Relaxed structures from a DFT study of Hf on Al's site at the antiphase boundary on (112) in NiAl (Pm-3m)

They can include metastable forms and reference structures, such as a clean host or a free molecule. Learned potentials proposed many of the starting structures, and made any amorphous part.

A guest at one site (Al83HfNi84), relaxed in r2SCAN:
168
Lattice="8.1003 0 0 0 9.9208 0 -2.0251 -2.4997 24.6949" pbc="T T T"
Al 2.025 0.83 0.503
Al 6.076 0.83 0.503
Ni 2.025 3.311 0.507
Ni 6.075 3.312 0.507
Al 2.025 5.79 0.504
Al 6.076 5.79 0.504
Ni 2.025 8.269 0.508
Ni 6.075 8.27 0.507
Ni 0 1.649 1.667
Ni 4.05 1.647 1.666
Al 0 4.131 1.67
Al 4.05 4.129 1.671
Ni 0 6.611 1.672
Ni 4.05 6.607 1.672
Al 0 9.09 1.668
Al 4.05 9.088 1.667
Ni 2.027 -0.011 2.834
Ni 6.073 -0.011 2.834
Al 2.025 2.47 2.833
Al 6.076 2.469 2.833
Ni 2.026 4.952 2.842
Ni 6.075 4.951 2.841
Al 2.025 7.428 2.836
Al 6.076 7.428 2.835
Al 0 0.811 3.995
Al 4.05 0.81 3.996
Ni 0 3.288 3.996
Ni 4.05 3.283 4
Al 0 5.769 4.006
Al 4.051 5.767 4.005
Ni 0 8.245 3.994
Ni 4.051 8.248 3.993
Ni 2.029 1.634 5.165
Ni 6.072 1.634 5.164
Al 2.025 4.113 5.168
Al 6.076 4.113 5.169
Ni 2.027 6.591 5.172
Ni 6.074 6.591 5.172
Al 2.024 9.073 5.157
Al 6.077 9.073 5.157
Ni 0 -0.019 6.313
Ni 4.051 -0.021 6.321
Al 0 2.459 6.331
Al 4.051 2.457 6.342
Ni 0 4.933 6.343
Ni 4.051 4.939 6.34
Al 0 7.41 6.338
Al 4.05 7.409 6.333
Al 2.025 0.806 7.49
Al 6.075 0.806 7.49
Ni 2.031 3.286 7.494
Ni 6.07 3.287 7.495
Al 2.025 5.76 7.504
Al 6.075 5.76 7.505
Ni 2.034 8.238 7.469
Ni 6.067 8.24 7.469
Al 0 9.017 8.638
Al 4.05 9.025 8.648
Ni 0 1.602 8.678
Ni 4.051 1.615 8.699
Al 0 4.069 8.688
Al 4.051 4.075 8.694
Ni 0 6.548 8.709
Ni 4.05 6.564 8.705
Ni 2.056 -0.032 9.753
Ni 6.043 -0.03 9.755
Al 2.036 2.511 9.839
Al 6.066 2.513 9.84
Ni 2.029 4.963 9.796
Ni 6.071 4.966 9.797
Al 2.025 7.465 9.807
Al 6.076 7.466 9.808
Al 4.049 0.654 10.962
Al 0 5.598 10.977
Al 4.049 5.621 10.974
Hf 0 0.643 11.07
Ni 4.05 3.143 11.121
Ni 0.004 3.176 11.11
Ni 0.002 8.006 11.088
Ni 4.049 8.093 11.068
Ni 2.048 -0.643 12.302
Ni 6.052 -0.646 12.302
Ni 2.02 4.344 12.276
Ni 6.082 4.341 12.275
Al 2.11 1.881 12.44
Al 5.99 1.877 12.44
Al 2.025 6.798 12.39
Al 6.076 6.795 12.39
Al 0 4.929 13.55
Al 4.051 4.946 13.547
Al 4.05 0.002 13.57
Ni 0 2.446 13.563
Ni 4.051 2.525 13.644
Ni 0 7.461 13.563
Ni 4.051 7.473 13.556
Al -0.001 -0.043 13.691
Ni 2.04 0.884 14.689
Ni 6.059 0.884 14.69
Al 2.016 3.379 14.704
Al 6.085 3.378 14.704
Ni 2.029 5.846 14.651
Ni 6.072 5.844 14.652
Al 2.031 8.321 14.706
Al 6.069 8.32 14.706
Ni 0 -0.83 15.934
Ni 4.05 -0.797 15.889
Al 0 1.676 15.885
Al 4.05 1.685 15.896
Ni -0.001 4.143 15.879
Ni 4.05 4.165 15.886
Al 0 6.63 15.862
Al 4.05 6.646 15.859
Al 2.026 0.025 17.044
Al 6.073 0.024 17.044
Ni 2.021 2.504 17.046
Ni 6.079 2.503 17.047
Al 2.023 4.99 17.025
Al 6.076 4.99 17.025
Ni 2.023 7.459 17.042
Ni 6.077 7.458 17.043
Al 0 -1.645 18.226
Al 4.05 -1.635 18.208
Ni 0 0.841 18.214
Ni 4.05 0.849 18.209
Al 0 3.324 18.21
Al 4.05 3.331 18.208
Ni -0.001 5.797 18.202
Ni 4.05 5.809 18.188
Ni 2.027 -0.807 19.386
Ni 6.073 -0.808 19.385
Al 2.025 1.671 19.375
Al 6.075 1.67 19.375
Ni 2.023 4.155 19.373
Ni 6.077 4.155 19.373
Al 2.026 6.629 19.371
Al 6.074 6.629 19.371
Al 0 0.009 20.543
Al 4.05 0.012 20.541
Ni -0.001 2.487 20.538
Ni 4.05 2.493 20.534
Al 0 4.969 20.538
Al 4.05 4.973 20.534
Ni 0 7.447 20.544
Ni 4.05 7.451 20.536
Al 2.026 -1.651 21.707
Al 6.074 -1.652 21.707
Ni 2.024 0.83 21.707
Ni 6.076 0.829 21.706
Al 2.025 3.311 21.703
Al 6.075 3.31 21.703
Ni 2.024 5.791 21.704
Ni 6.076 5.791 21.703
Ni 0 -0.833 22.866
Ni 4.051 -0.83 22.868
Al -0.001 1.649 22.871
Al 4.051 1.65 22.869
Ni 0 4.128 22.865
Ni 4.051 4.129 22.864
Al 0 6.607 22.872
Al 4.05 6.609 22.869
Al 2.025 -0.01 24.035
Al 6.075 -0.01 24.035
Ni 2.025 2.468 24.033
Ni 6.075 2.47 24.034
Al 2.025 4.948 24.035
Al 6.075 4.949 24.034
Ni 2.025 7.43 24.035
Ni 6.075 7.43 24.034

A guest at one site (Al83HfNi84), relaxed in r2SCAN:
168
Lattice="8.1003 0 0 0 9.9208 0 -2.0251 -2.4997 24.6949" pbc="T T T"
Al 2.025 0.834 0.502
Al 6.076 0.833 0.503
Ni 2.025 3.314 0.505
Ni 6.075 3.314 0.503
Al 2.026 5.796 0.5
Al 6.075 5.795 0.501
Ni 2.025 8.277 0.507
Ni 6.075 8.274 0.506
Ni -0.001 1.658 1.669
Ni 4.051 1.657 1.67
Al 0 4.139 1.666
Al 4.05 4.138 1.666
Ni -0.002 6.62 1.67
Ni 4.052 6.62 1.671
Al 0 9.099 1.669
Al 4.051 9.098 1.67
Ni 2.025 0.003 2.836
Ni 6.076 0.005 2.84
Al 2.025 2.483 2.831
Al 6.075 2.482 2.833
Ni 2.025 4.965 2.834
Ni 6.075 4.96 2.836
Al 2.026 7.443 2.833
Al 6.075 7.442 2.838
Al 0.001 0.826 4.001
Al 4.049 0.825 4.002
Ni 0 3.302 3.995
Ni 4.05 3.301 3.996
Al -0.001 5.787 3.999
Al 4.051 5.787 3.999
Ni 0 8.263 4.001
Ni 4.05 8.262 4.001
Ni 2.025 1.657 5.16
Ni 6.076 1.655 5.167
Al 2.025 4.139 5.158
Al 6.075 4.136 5.167
Ni 2.025 6.62 5.164
Ni 6.076 6.615 5.178
Al 2.026 9.098 5.167
Al 6.075 9.092 5.166
Ni 0 -0.007 6.326
Ni 4.05 -0.007 6.327
Al 0.007 2.478 6.342
Al 4.043 2.477 6.343
Ni -0.002 4.968 6.324
Ni 4.053 4.967 6.325
Al -0.001 7.437 6.345
Al 4.051 7.437 6.345
Al 2.025 0.836 7.5
Al 6.075 0.811 7.488
Ni 2.025 3.343 7.499
Ni 6.076 3.297 7.478
Al 2.025 5.81 7.486
Al 6.075 5.783 7.519
Ni 2.025 8.277 7.492
Ni 6.075 8.259 7.497
Al 0.003 -0.845 8.683
Al 4.047 -0.845 8.683
Ni -0.031 1.64 8.698
Ni 4.079 1.641 8.698
Al -0.034 4.144 8.663
Al 4.084 4.143 8.664
Ni 0.003 6.619 8.718
Ni 4.047 6.618 8.718
Ni 2.024 0.03 9.804
Ni 6.075 -0.01 9.784
Al 6.075 2.508 9.805
Ni 6.076 4.967 9.839
Ni 2.025 5.122 9.776
Al 2.025 7.549 9.847
Al 6.076 7.483 9.822
Hf 2.025 2.593 9.963
Al -0.021 0.654 10.996
Al 4.071 0.653 10.995
Al -0.001 5.619 10.987
Al 4.052 5.617 10.987
Ni -0.023 8.085 11.107
Ni 4.075 8.083 11.105
Ni -0.14 3.159 11.178
Ni 4.191 3.156 11.178
Ni 2.027 -0.685 12.254
Ni 6.074 -0.613 12.266
Ni 2.026 4.244 12.264
Ni 6.074 4.381 12.343
Al 6.075 1.845 12.411
Al 2.026 6.754 12.385
Al 6.074 6.812 12.39
Al 2.027 1.729 12.537
Al -0.001 -0.07 13.555
Al 4.051 -0.067 13.556
Ni 0.001 2.457 13.596
Ni 4.05 2.461 13.599
Al 0.01 4.901 13.555
Al 4.039 4.903 13.556
Ni 0.008 7.405 13.565
Ni 4.042 7.408 13.566
Ni 2.025 0.811 14.72
Ni 6.076 0.851 14.658
Al 2.025 3.33 14.717
Al 6.076 3.349 14.698
Ni 2.024 5.797 14.655
Ni 6.075 5.823 14.661
Al 2.025 8.281 14.684
Al 6.075 8.305 14.68
Ni 0.007 -0.837 15.88
Ni 4.042 -0.837 15.88
Al -0.003 1.646 15.876
Al 4.054 1.646 15.877
Ni 0.003 4.128 15.887
Ni 4.047 4.129 15.888
Al 0.001 6.61 15.86
Al 4.049 6.61 15.859
Al 2.025 -0.01 17.047
Al 6.075 0 17.022
Ni 2.025 2.47 17.049
Ni 6.075 2.477 17.03
Al 2.025 4.958 17.03
Al 6.075 4.965 17.024
Ni 2.025 7.425 17.029
Ni 6.075 7.438 17.014
Al -0.001 -1.659 18.201
Al 4.051 -1.659 18.201
Ni -0.003 0.823 18.207
Ni 4.053 0.822 18.207
Al -0.002 3.303 18.206
Al 4.052 3.303 18.206
Ni 0.001 5.783 18.194
Ni 4.048 5.782 18.194
Ni 2.025 -0.827 19.379
Ni 6.075 -0.823 19.369
Al 2.025 1.649 19.373
Al 6.075 1.654 19.367
Ni 2.025 4.133 19.372
Ni 6.075 4.14 19.369
Al 2.025 6.611 19.365
Al 6.075 6.616 19.359
Al -0.002 -0.004 20.537
Al 4.051 -0.004 20.537
Ni -0.001 2.476 20.533
Ni 4.051 2.476 20.535
Al -0.001 4.959 20.532
Al 4.05 4.958 20.531
Ni -0.001 7.438 20.531
Ni 4.051 7.437 20.531
Al 2.025 -1.662 21.703
Al 6.075 -1.658 21.699
Ni 2.025 0.82 21.702
Ni 6.075 0.824 21.702
Al 2.024 3.3 21.701
Al 6.076 3.303 21.699
Ni 2.025 5.78 21.697
Ni 6.075 5.784 21.696
Ni 0 -0.837 22.863
Ni 4.051 -0.837 22.865
Al 0 1.644 22.868
Al 4.05 1.644 22.868
Ni 0 4.123 22.861
Ni 4.05 4.122 22.859
Al 0 6.604 22.866
Al 4.05 6.603 22.866
Al 2.024 -0.012 24.033
Al 6.076 -0.01 24.032
Ni 2.026 2.468 24.03
Ni 6.075 2.471 24.03
Al 2.025 4.949 24.031
Al 6.076 4.95 24.03
Ni 2.027 7.428 24.034
Ni 6.074 7.43 24.031

A guest at one site (Al83HfNi84), relaxed in r2SCAN:
168
Lattice="8.1003 0 0 0 9.9208 0 -2.0251 -2.4997 24.6949" pbc="T T T"
Al 2.025 0.829 0.495
Al 6.075 0.829 0.496
Ni 2.026 3.311 0.505
Ni 6.073 3.31 0.504
Al 2.025 5.788 0.501
Al 6.075 5.788 0.5
Ni 2.026 8.269 0.502
Ni 6.074 8.269 0.502
Ni 4.05 1.647 1.668
Ni 0 1.654 1.66
Al 0 4.133 1.667
Al 4.05 4.131 1.669
Ni 0 6.611 1.665
Ni 4.051 6.616 1.667
Al 0 9.094 1.66
Al 4.05 9.092 1.661
Ni 2.03 -0.005 2.83
Ni 6.071 -0.005 2.831
Al 2.026 2.475 2.831
Al 6.075 2.475 2.831
Ni 2.026 4.952 2.839
Ni 6.075 4.953 2.839
Al 2.023 7.433 2.831
Al 6.077 7.433 2.831
Al 0 0.828 3.981
Al 4.05 0.823 4.005
Ni 0 3.294 3.999
Ni 4.051 3.296 4.002
Al 0 5.779 4.002
Al 4.05 5.776 3.997
Ni 0 8.262 3.98
Ni 4.05 8.258 3.985
Ni 2.026 1.654 5.166
Ni 6.075 1.654 5.166
Al 2.025 4.127 5.17
Al 6.076 4.127 5.171
Ni 2.032 6.597 5.163
Ni 6.069 6.598 5.164
Al 2.024 9.09 5.163
Al 6.077 9.09 5.163
Ni 0 0.016 6.292
Ni 4.05 -0.011 6.33
Ni 0 4.948 6.344
Ni 4.05 4.955 6.339
Al 0 7.416 6.315
Al 4.049 7.419 6.32
Al 0 2.475 6.356
Al 4.051 2.472 6.357
Al 2.056 0.86 7.507
Al 6.044 0.86 7.507
Ni 2.028 3.334 7.504
Ni 6.072 3.334 7.504
Al 2.023 5.796 7.514
Al 6.077 5.795 7.515
Ni 2.077 8.26 7.477
Ni 6.022 8.258 7.478
Hf 0 -0.837 8.711
Al 4.05 -0.834 8.707
Ni 0 1.704 8.748
Al 0 4.121 8.7
Al 4.051 4.12 8.698
Ni 0 6.554 8.736
Ni 4.051 6.599 8.707
Ni 4.05 1.664 8.752
Al 2.027 2.566 9.848
Al 6.074 2.565 9.848
Ni 2.03 4.989 9.816
Ni 6.073 4.989 9.818
Ni 2.058 0.076 9.861
Ni 6.043 0.076 9.863
Al 2.074 7.484 9.864
Al 6.027 7.484 9.865
Al 4.05 0.702 11.03
Al 0.001 5.656 11.005
Al 4.05 5.655 10.992
Al 0.001 0.746 11.068
Ni 0 3.196 11.115
Ni 4.05 3.167 11.121
Ni 0.001 8.111 11.141
Ni 4.05 8.125 11.149
Ni 2.011 -0.624 12.286
Ni 6.089 -0.626 12.285
Ni 2.026 4.34 12.275
Ni 6.074 4.339 12.276
Al 6.051 1.849 12.409
Al 2.05 1.851 12.409
Al 2.028 6.799 12.419
Al 6.073 6.797 12.419
Al 0 4.888 13.545
Al 4.05 4.896 13.545
Al 0 -0.078 13.574
Al 4.05 -0.072 13.554
Ni 0 2.422 13.552
Ni 4.051 2.449 13.597
Ni 0 7.4 13.597
Ni 4.051 7.403 13.592
Ni 2.027 0.848 14.66
Ni 6.073 0.848 14.659
Al 2.02 3.339 14.685
Al 6.08 3.339 14.685
Ni 2.022 5.802 14.663
Ni 6.079 5.802 14.664
Al 2.025 8.298 14.695
Al 6.075 8.298 14.694
Ni 0 -0.84 15.892
Ni 4.05 -0.838 15.881
Al 0 1.645 15.858
Al 4.05 1.644 15.868
Ni 0 4.122 15.876
Ni 4.05 4.123 15.873
Al 0 6.602 15.871
Al 4.05 6.603 15.867
Al 2.026 -0.001 17.024
Al 6.074 -0.001 17.024
Ni 2.021 2.473 17.025
Ni 6.078 2.473 17.025
Al 2.025 4.957 17.023
Al 6.075 4.957 17.024
Ni 2.024 7.431 17.033
Ni 6.075 7.431 17.032
Al 0 -1.661 18.204
Al 4.05 -1.662 18.201
Ni 0 0.819 18.193
Ni 4.05 0.819 18.196
Al 0 3.3 18.198
Al 4.05 3.299 18.197
Ni 0 5.781 18.2
Ni 4.05 5.777 18.193
Ni 2.026 -0.828 19.368
Ni 6.075 -0.829 19.367
Al 2.025 1.649 19.36
Al 6.075 1.649 19.36
Ni 2.024 4.133 19.368
Ni 6.076 4.133 19.367
Al 2.026 6.608 19.364
Al 6.074 6.608 19.364
Al -0.001 -0.006 20.529
Al 4.05 -0.007 20.531
Ni 0 2.472 20.526
Ni 4.05 2.472 20.526
Al 0 4.952 20.532
Al 4.05 4.953 20.53
Ni 0 7.433 20.528
Ni 4.05 7.434 20.528
Al 2.025 -1.664 21.697
Al 6.075 -1.663 21.698
Ni 2.025 0.816 21.694
Ni 6.075 0.818 21.696
Al 2.025 3.295 21.697
Al 6.075 3.297 21.696
Ni 2.026 5.776 21.698
Ni 6.075 5.778 21.696
Ni 0.001 -0.841 22.857
Ni 4.05 -0.839 22.86
Al 0 1.639 22.863
Al 4.05 1.64 22.863
Ni 0.001 4.118 22.861
Ni 4.05 4.117 22.859
Al -0.001 6.6 22.863
Al 4.051 6.6 22.863
Al 2.024 -0.016 24.028
Al 6.076 -0.014 24.026
Ni 2.025 2.463 24.032
Ni 6.075 2.467 24.029
Al 2.025 4.943 24.028
Al 6.075 4.945 24.028
Ni 2.025 7.423 24.026
Ni 6.075 7.425 24.028

A guest at one site (Al83HfNi84), relaxed in r2SCAN:
168
Lattice="8.1003 0 0 0 9.9208 0 -2.0251 -2.4997 24.6949" pbc="T T T"
Hf 2.025 0.837 0.513
Al 6.075 0.837 0.509
Ni 6.075 3.334 0.535
Ni 2.025 3.375 0.517
Al 2.025 5.798 0.509
Al 6.075 5.798 0.509
Ni 2.024 8.222 0.512
Ni 6.075 8.263 0.492
Ni -0.051 1.689 1.722
Ni 4.102 1.69 1.721
Al 0.002 4.151 1.691
Al 4.048 4.152 1.691
Ni -0.003 6.615 1.685
Ni 4.055 6.615 1.684
Al -0.034 9.084 1.704
Al 4.085 9.084 1.705
Ni 2.025 0.001 2.925
Ni 6.076 0.04 2.881
Al 2.026 2.526 2.899
Al 6.076 2.524 2.893
Ni 2.025 5 2.864
Ni 6.076 4.993 2.863
Al 2.026 7.463 2.862
Al 6.075 7.469 2.856
Al 0.002 0.853 4.046
Al 4.049 0.853 4.045
Ni -0.007 3.341 4.043
Ni 4.058 3.341 4.043
Al 0 5.816 4.034
Al 4.051 5.816 4.034
Ni -0.002 8.284 4.044
Ni 4.053 8.284 4.044
Ni 2.026 1.679 5.226
Ni 6.076 1.685 5.22
Al 2.025 4.166 5.203
Al 6.076 4.171 5.207
Ni 2.026 6.644 5.205
Ni 6.075 6.647 5.202
Al 2.026 9.115 5.23
Al 6.076 9.124 5.201
Ni -0.004 0.037 6.384
Ni 4.055 0.037 6.384
Al 0.002 2.511 6.384
Al 4.048 2.511 6.384
Ni 0 4.999 6.373
Ni 4.051 4.998 6.373
Al 0 7.468 6.384
Al 4.051 7.468 6.384
Al 2.025 0.86 7.549
Al 6.076 0.863 7.546
Ni 2.026 3.345 7.526
Ni 6.075 3.343 7.524
Al 2.025 5.82 7.54
Al 6.075 5.825 7.537
Ni 2.026 8.3 7.534
Ni 6.076 8.312 7.524
Al 0.001 -0.83 8.72
Al 4.05 -0.829 8.72
Ni -0.001 1.663 8.745
Ni 4.052 1.663 8.745
Al 0.001 4.132 8.714
Al 4.05 4.132 8.713
Ni 0 6.622 8.743
Ni 4.051 6.623 8.743
Ni 2.026 0.063 9.829
Ni 6.075 0.064 9.827
Ni 2.025 5.019 9.826
Ni 6.075 5.025 9.821
Al 6.076 7.535 9.849
Al 2.025 2.573 9.85
Al 6.076 2.577 9.851
Al 2.025 7.533 9.855
Al 0 0.678 10.998
Al 4.051 0.678 10.999
Al 0 5.638 10.997
Al 4.051 5.638 10.997
Ni 0.001 3.147 11.113
Ni 4.051 3.148 11.112
Ni -0.002 8.104 11.116
Ni 4.053 8.103 11.115
Ni 2.025 -0.66 12.267
Ni 6.075 -0.655 12.267
Ni 2.025 4.301 12.268
Ni 6.075 4.304 12.266
Al 2.024 1.809 12.385
Al 6.076 1.812 12.386
Al 2.025 6.768 12.388
Al 6.075 6.772 12.386
Al 0 -0.089 13.532
Al 4.05 -0.09 13.532
Al 0 4.872 13.532
Al 4.05 4.87 13.533
Ni 0 2.424 13.557
Ni 4.05 2.42 13.555
Ni 0 7.384 13.558
Ni 4.05 7.382 13.56
Ni 2.026 0.823 14.636
Ni 6.075 0.825 14.637
Ni 2.025 5.782 14.64
Ni 6.075 5.783 14.638
Al 2.025 3.315 14.667
Al 6.075 3.316 14.667
Al 2.024 8.276 14.667
Al 6.076 8.276 14.666
Al 0 1.626 15.839
Al 4.05 1.623 15.841
Al 0 6.585 15.841
Al 4.05 6.582 15.841
Ni 0 -0.858 15.855
Ni 4.05 -0.861 15.855
Ni 0 4.105 15.857
Ni 4.05 4.099 15.86
Al 2.025 -0.022 16.997
Al 6.075 -0.022 16.997
Ni 2.026 2.452 17.006
Ni 6.073 2.452 17.005
Al 2.025 4.936 17.003
Al 6.075 4.937 17.002
Ni 2.026 7.411 17.004
Ni 6.073 7.411 17.003
Al 0 -1.679 18.17
Al 4.05 -1.681 18.173
Ni -0.001 0.804 18.164
Ni 4.05 0.795 18.173
Al 0 3.281 18.179
Al 4.05 3.278 18.18
Ni -0.001 5.76 18.171
Ni 4.05 5.763 18.174
Ni 2.029 -0.847 19.34
Ni 6.07 -0.847 19.34
Al 2.025 1.632 19.337
Al 6.075 1.632 19.337
Al 2.023 6.589 19.338
Al 6.077 6.589 19.338
Ni 2.025 4.111 19.351
Ni 6.074 4.112 19.351
Al 0 -0.013 20.485
Al 4.05 -0.021 20.512
Ni -0.001 2.457 20.512
Ni 4.05 2.455 20.515
Al 0 4.937 20.511
Al 4.05 4.932 20.506
Ni 0 7.423 20.491
Ni 4.05 7.417 20.497
Al 2.023 -1.678 21.672
Al 6.077 -1.678 21.672
Ni 2.027 0.808 21.669
Ni 6.073 0.808 21.668
Al 2.025 3.28 21.684
Al 6.074 3.28 21.684
Ni 2.032 5.752 21.67
Ni 6.067 5.752 21.67
Ni 4.05 -0.867 22.833
Ni 0 -0.831 22.792
Ni 0 4.094 22.85
Al -0.001 6.568 22.818
Al 4.05 6.57 22.824
Al -0.001 1.629 22.855
Al 4.05 1.625 22.86
Ni 4.05 4.101 22.851
Al 2.059 0.011 24.011
Al 6.041 0.01 24.011
Ni 2.029 2.478 24.031
Ni 6.071 2.478 24.032
Al 2.023 4.943 24.024
Al 6.077 4.943 24.025
Ni 2.074 7.405 23.994
Ni 6.025 7.403 23.995

A guest at one site (Al83HfNi84), relaxed in r2SCAN:
168
Lattice="8.1003 0 0 0 9.9208 0 -2.0251 -2.4997 24.6949" pbc="T T T"
Al 1.991 0.817 0.535
Al 6.11 0.817 0.535
Al 2.027 5.805 0.521
Al 6.073 5.806 0.52
Ni 2.021 8.271 0.519
Ni 6.08 8.271 0.518
Ni 1.976 3.344 0.556
Ni 6.125 3.346 0.555
Ni 0 1.691 1.71
Al 0 4.177 1.724
Al 4.051 4.179 1.73
Ni 0 6.645 1.691
Ni 4.05 6.652 1.692
Al 0 9.122 1.687
Al 4.051 9.116 1.693
Ni 4.051 1.654 1.751
Ni 2.023 0.02 2.88
Ni 6.078 0.02 2.88
Al 2.028 2.505 2.874
Al 6.074 2.505 2.874
Ni 2.018 4.998 2.879
Ni 6.083 4.998 2.878
Al 2.025 7.468 2.862
Al 6.076 7.468 2.862
Al 0 0.849 4.037
Ni 0 3.327 4.045
Al 0 5.818 4.042
Al 4.05 5.812 4.037
Ni 0 8.29 4.026
Ni 4.051 8.287 4.029
Al 4.05 0.841 4.064
Ni 4.051 3.321 4.051
Ni 2.021 1.685 5.213
Ni 6.08 1.685 5.213
Al 2.027 4.166 5.204
Al 6.074 4.166 5.204
Ni 2.025 6.647 5.202
Ni 6.076 6.647 5.201
Al 2.025 9.123 5.205
Al 6.076 9.123 5.205
Ni 0 0.037 6.375
Ni 4.051 0.029 6.385
Al 0 2.506 6.385
Al 4.051 2.504 6.387
Ni 0 4.99 6.374
Ni 4.051 4.993 6.377
Al 0 7.468 6.376
Al 4.051 7.466 6.377
Al 2.025 0.858 7.542
Al 6.076 0.859 7.542
Ni 2.024 3.343 7.523
Ni 6.077 3.343 7.523
Al 2.025 5.821 7.536
Al 6.076 5.821 7.536
Ni 2.024 8.3 7.522
Ni 6.077 8.302 7.522
Al 0.001 -0.831 8.713
Al 4.05 -0.834 8.716
Ni 0 1.661 8.744
Ni 4.051 1.659 8.743
Al 0 4.13 8.713
Al 4.051 4.128 8.713
Ni 0 6.623 8.738
Ni 4.05 6.618 8.74
Ni 2.024 0.059 9.825
Ni 6.076 0.059 9.824
Al 2.026 2.572 9.848
Al 6.075 2.573 9.848
Ni 2.024 5.021 9.819
Ni 6.076 5.023 9.82
Al 2.025 7.532 9.848
Al 6.076 7.533 9.848
Al 0 0.674 10.994
Al 4.05 0.674 10.994
Al 0.001 5.637 10.993
Al 4.05 5.634 10.993
Ni 0.001 3.143 11.109
Ni 4.049 3.141 11.111
Ni 0.001 8.104 11.115
Ni 4.051 8.102 11.112
Ni 2.026 -0.66 12.265
Ni 6.074 -0.661 12.268
Ni 2.025 4.3 12.265
Ni 6.074 4.298 12.262
Al 2.025 1.807 12.383
Al 6.075 1.807 12.383
Al 2.026 6.768 12.384
Al 6.074 6.765 12.383
Al 0.001 -0.092 13.528
Al 4.049 -0.091 13.529
Al -0.001 4.869 13.529
Al 4.05 4.87 13.528
Ni -0.001 2.422 13.553
Ni 4.051 2.422 13.552
Ni -0.001 7.379 13.557
Ni 4.051 7.381 13.557
Ni 2.025 0.822 14.634
Ni 6.075 0.82 14.633
Ni 2.025 5.784 14.636
Ni 6.075 5.779 14.638
Al 2.025 3.315 14.661
Al 6.075 3.312 14.664
Al 2.025 8.274 14.664
Al 6.075 8.272 14.664
Al 0 1.622 15.835
Al 4.05 1.623 15.834
Al -0.001 6.581 15.841
Al 4.05 6.581 15.841
Ni -0.002 -0.862 15.854
Ni 4.051 -0.861 15.854
Ni -0.002 4.1 15.855
Ni 4.051 4.102 15.855
Al 2.025 -0.023 16.99
Al 6.075 -0.025 16.992
Ni 6.075 2.444 17.002
Ni 2.024 2.453 16.992
Al 2.025 4.936 17
Al 6.075 4.934 17.001
Ni 2.024 7.409 17
Ni 6.075 7.412 17.003
Al 0.001 -1.685 18.173
Al 4.048 -1.685 18.173
Ni -0.005 0.796 18.164
Ni 4.054 0.796 18.164
Al -0.001 3.279 18.172
Al 4.05 3.279 18.172
Ni -0.001 5.755 18.175
Ni 4.05 5.755 18.175
Ni 2.025 -0.84 19.326
Ni 6.075 -0.846 19.332
Al 2.025 1.64 19.313
Al 6.075 1.632 19.34
Ni 2.025 4.115 19.348
Al 2.025 6.59 19.339
Al 6.075 6.584 19.335
Ni 6.075 4.112 19.351
Al 0.002 -0.024 20.503
Al 4.048 -0.024 20.503
Ni -0.002 2.461 20.497
Ni 4.052 2.461 20.497
Al -0.001 4.934 20.515
Al 4.05 4.934 20.514
Ni -0.008 7.404 20.498
Ni 4.058 7.404 20.498
Al 2.025 -1.698 21.647
Ni 2.025 0.827 21.625
Al 6.075 -1.696 21.653
Ni 6.075 0.79 21.667
Al 2.025 3.286 21.684
Al 6.075 3.28 21.69
Ni 2.025 5.75 21.685
Ni 6.075 5.757 21.685
Ni -0.05 -0.865 22.822
Ni 4.099 -0.863 22.821
Al -0.035 1.664 22.842
Al 4.084 1.664 22.842
Ni -0.005 4.131 22.859
Ni 4.054 4.131 22.858
Al 0.002 6.596 22.856
Al 4.048 6.597 22.856
Hf 2.025 -0.009 24.036
Al 6.075 -0.009 24.036
Ni 2.025 2.528 24.037
Al 2.025 4.951 24.036
Al 6.075 4.951 24.036
Ni 2.025 7.374 24.035
Ni 6.075 7.417 24.014
Ni 6.075 2.486 24.058
